Relaxed surfaces of NiCuSb2 (P-3m1)

Miller indices refer to the conventional cell with roughly a = 4.1 Å, c = 5.1 Å. A slab's termination, or an adsorbate's site, needn't be the most stable one. Unless it was free, the lattice is the bulk crystal's, which may come from another functional.

A (0001) slab (4 Cu, 4 Ni and 8 Sb atoms), relaxed in RPBE:
16
Lattice="4.1436 0 0 0 7.1769 0 0 0 24.6888" pbc="T T F"
Cu 0 7.129 7.416
Sb 2.072 1.22 8.479
Sb 0 4.739 8.513
Ni 2.072 3.584 9.698
Ni 0 7.167 9.865
Sb 2.072 5.96 10.827
Sb 0 2.397 10.874
Cu 2.072 3.561 12.293
Cu 0 0.027 12.396
Sb 2.072 1.192 13.815
Sb 0 4.806 13.861
Ni 2.072 3.598 14.823
Ni 0 0.005 14.99
Sb 0 2.369 16.21
Sb 2.072 6.027 16.175
Cu 2.072 3.636 17.273

A (0001) slab with Cl added as an adsorbate (1 Cl, 8 Cu, 8 Ni and 16 Sb atoms), relaxed in RPBE with the first 18 atoms held:
33
Lattice="4.1436 7.1769 0 -4.1436 7.1769 0 0 0 24.6888" pbc="T T F"
Cu 0 7.129 6.166
Cu 0 14.306 6.166
Sb -2.072 8.397 7.229
Sb 2.072 8.397 7.229
Sb 0 4.739 7.263
Sb 0 11.916 7.263
Ni -2.072 10.761 8.448
Ni 2.072 10.761 8.448
Ni 0 7.167 8.615
Ni 0 14.344 8.615
Sb 0 2.397 9.624
Sb -2.072 5.96 9.577
Sb 2.072 5.96 9.577
Sb 0 9.573 9.624
Cu -2.072 10.738 11.043
Cu 2.072 10.738 11.043
Cu 0 0.027 11.146
Cu 0 7.204 11.146
Sb -2.059 8.397 12.545
Sb 2.059 8.397 12.545
Sb 0 4.832 12.626
Sb 0 11.896 12.614
Ni 0 14.263 13.648
Ni -2.051 3.585 13.724
Ni 2.051 3.585 13.724
Ni 0 7.263 13.722
Sb 0 2.223 14.771
Sb -2.062 6.062 14.874
Sb 2.062 6.062 14.874
Sb 0 9.635 14.965
Cu -1.5 3.879 16.195
Cu 1.5 3.879 16.195
Cl 0 4.01 17.918

A (0001) slab with Cl added as an adsorbate (1 Cl, 8 Cu, 8 Ni and 16 Sb atoms), relaxed in RPBE with the first 18 atoms held:
33
Lattice="4.1436 7.1769 0 -4.1436 7.1769 0 0 0 24.6888" pbc="T T F"
Cu 0 7.129 6.166
Cu 0 14.306 6.166
Sb -2.072 8.397 7.229
Sb 2.072 8.397 7.229
Sb 0 4.739 7.263
Sb 0 11.916 7.263
Ni -2.072 10.761 8.448
Ni 2.072 10.761 8.448
Ni 0 7.167 8.615
Ni 0 14.344 8.615
Sb 0 2.397 9.624
Sb -2.072 5.96 9.577
Sb 2.072 5.96 9.577
Sb 0 9.573 9.624
Cu -2.072 10.738 11.043
Cu 2.072 10.738 11.043
Cu 0 0.027 11.146
Cu 0 7.204 11.146
Sb 0.009 4.809 12.61
Sb -2.072 8.387 12.558
Sb 2.072 8.379 12.596
Sb -0.009 11.986 12.61
Ni -2.072 3.612 13.565
Ni 0.007 0.012 13.723
Ni 2.072 3.596 13.686
Ni -0.007 7.188 13.723
Sb 0.006 2.374 14.925
Sb -2.072 6.03 14.912
Sb 2.072 6.012 14.913
Sb -0.006 9.551 14.925
Cu -2.072 3.629 16.015
Cu 2.072 3.628 16.205
Cl -2.072 10.689 18.331

A (0001) slab (8 Cu, 8 Ni and 16 Sb atoms), relaxed in RPBE with the first 18 atoms held:
32
Lattice="4.1436 7.1769 0 -4.1436 7.1769 0 0 0 24.6888" pbc="T T F"
Cu 0 7.129 6.166
Cu 0 14.306 6.166
Sb -2.072 8.397 7.229
Sb 2.072 8.397 7.229
Sb 0 4.739 7.263
Sb 0 11.916 7.263
Ni -2.072 10.761 8.448
Ni 2.072 10.761 8.448
Ni 0 7.167 8.615
Ni 0 14.344 8.615
Sb 0 2.397 9.624
Sb -2.072 5.96 9.577
Sb 2.072 5.96 9.577
Sb 0 9.573 9.624
Cu -2.072 10.738 11.043
Cu 2.072 10.738 11.043
Cu 0 0.027 11.146
Cu 0 7.204 11.146
Sb 0 4.81 12.609
Sb -2.072 8.371 12.567
Sb 2.072 8.371 12.567
Sb 0 11.979 12.615
Ni -2.067 3.595 13.573
Ni 2.067 3.595 13.573
Ni 0 7.182 13.737
Ni 0 14.352 13.738
Sb -2.071 6.015 14.922
Sb 2.071 6.015 14.922
Sb 0 2.353 14.955
Sb 0 9.535 14.959
Cu -2.066 3.622 16.022
Cu 2.066 3.622 16.022

A (0001) slab with OH added as an adsorbate (8 Cu, 1 H, 8 Ni, 1 O and 16 Sb atoms), relaxed in RPBE with the first 18 atoms held:
34
Lattice="4.1436 7.1769 0 -4.1436 7.1769 0 0 0 24.6888" pbc="T T F"
Cu 0 7.129 6.166
Cu 0 14.306 6.166
Sb -2.072 8.397 7.229
Sb 2.072 8.397 7.229
Sb 0 4.739 7.263
Sb 0 11.916 7.263
Ni -2.072 10.761 8.448
Ni 2.072 10.761 8.448
Ni 0 7.167 8.615
Ni 0 14.344 8.615
Sb 0 2.397 9.624
Sb -2.072 5.96 9.577
Sb 2.072 5.96 9.577
Sb 0 9.573 9.624
Cu -2.072 10.738 11.043
Cu 2.072 10.738 11.043
Cu 0 0.027 11.146
Cu 0 7.204 11.146
Sb -2.057 8.402 12.54
Sb 2.057 8.402 12.54
Sb 0 4.823 12.624
Sb 0 11.889 12.605
Ni 0 14.258 13.643
Ni -2.051 3.583 13.733
Ni 2.051 3.583 13.733
Ni 0 7.257 13.709
Sb 0 2.211 14.772
Sb -2.062 6.065 14.87
Sb 2.062 6.065 14.87
Sb 0 9.627 14.948
Cu -1.38 3.957 16.193
Cu 1.38 3.957 16.193
O 0 3.977 17.619
H 0 4.814 18.111

A (0001) slab with OH added as an adsorbate (8 Cu, 1 H, 8 Ni, 1 O and 16 Sb atoms), relaxed in RPBE with the first 18 atoms held:
34
Lattice="4.1436 7.1769 0 -4.1436 7.1769 0 0 0 24.6888" pbc="T T F"
Cu 0 7.129 6.166
Cu 0 14.306 6.166
Sb -2.072 8.397 7.229
Sb 2.072 8.397 7.229
Sb 0 4.739 7.263
Sb 0 11.916 7.263
Ni -2.072 10.761 8.448
Ni 2.072 10.761 8.448
Ni 0 7.167 8.615
Ni 0 14.344 8.615
Sb 0 2.397 9.624
Sb -2.072 5.96 9.577
Sb 2.072 5.96 9.577
Sb 0 9.573 9.624
Cu -2.072 10.738 11.043
Cu 2.072 10.738 11.043
Cu 0 0.027 11.146
Cu 0 7.204 11.146
Sb 0.011 4.813 12.608
Sb -2.069 8.384 12.556
Sb 2.074 8.378 12.6
Sb -0.008 11.983 12.6
Ni -2.073 3.615 13.556
Ni 2.073 3.595 13.686
Ni -4.133 7.179 13.717
Ni -0.005 7.193 13.734
Sb 0.002 2.367 14.906
Sb -2.071 6.023 14.911
Sb 2.079 6 14.916
Sb -0.017 9.563 14.944
Cu -2.065 3.623 16.004
Cu 2.078 3.633 16.216
O 1.779 3.483 18.015
H -1.716 11.154 18.543

A (0001) slab (8 Cu, 8 Ni and 16 Sb atoms), relaxed in RPBE with the first 18 atoms held:
32
Lattice="4.1436 7.1769 0 -4.1436 7.1769 0 0 0 24.6888" pbc="T T F"
Cu 0 7.129 6.166
Cu 0 14.306 6.166
Sb -2.072 8.397 7.229
Sb 2.072 8.397 7.229
Sb 0 4.739 7.263
Sb 0 11.916 7.263
Ni -2.072 10.761 8.448
Ni 2.072 10.761 8.448
Ni 0 7.167 8.615
Ni 0 14.344 8.615
Sb 0 2.397 9.624
Sb -2.072 5.96 9.577
Sb 2.072 5.96 9.577
Sb 0 9.573 9.624
Cu -2.072 10.738 11.043
Cu 2.072 10.738 11.043
Cu 0 0.027 11.146
Cu 0 7.204 11.146
Sb -2.052 8.405 12.531
Sb 2.052 8.405 12.531
Sb 0 4.834 12.623
Sb 0 11.935 12.605
Ni -2.058 3.596 13.644
Ni 2.058 3.596 13.644
Ni 0 7.265 13.692
Ni 0 14.28 13.71
Sb 0 2.232 14.831
Sb -2.019 6.093 14.907
Sb 2.019 6.093 14.907
Sb 0 9.648 14.9
Cu -1.36 3.943 16.101
Cu 1.36 3.943 16.101
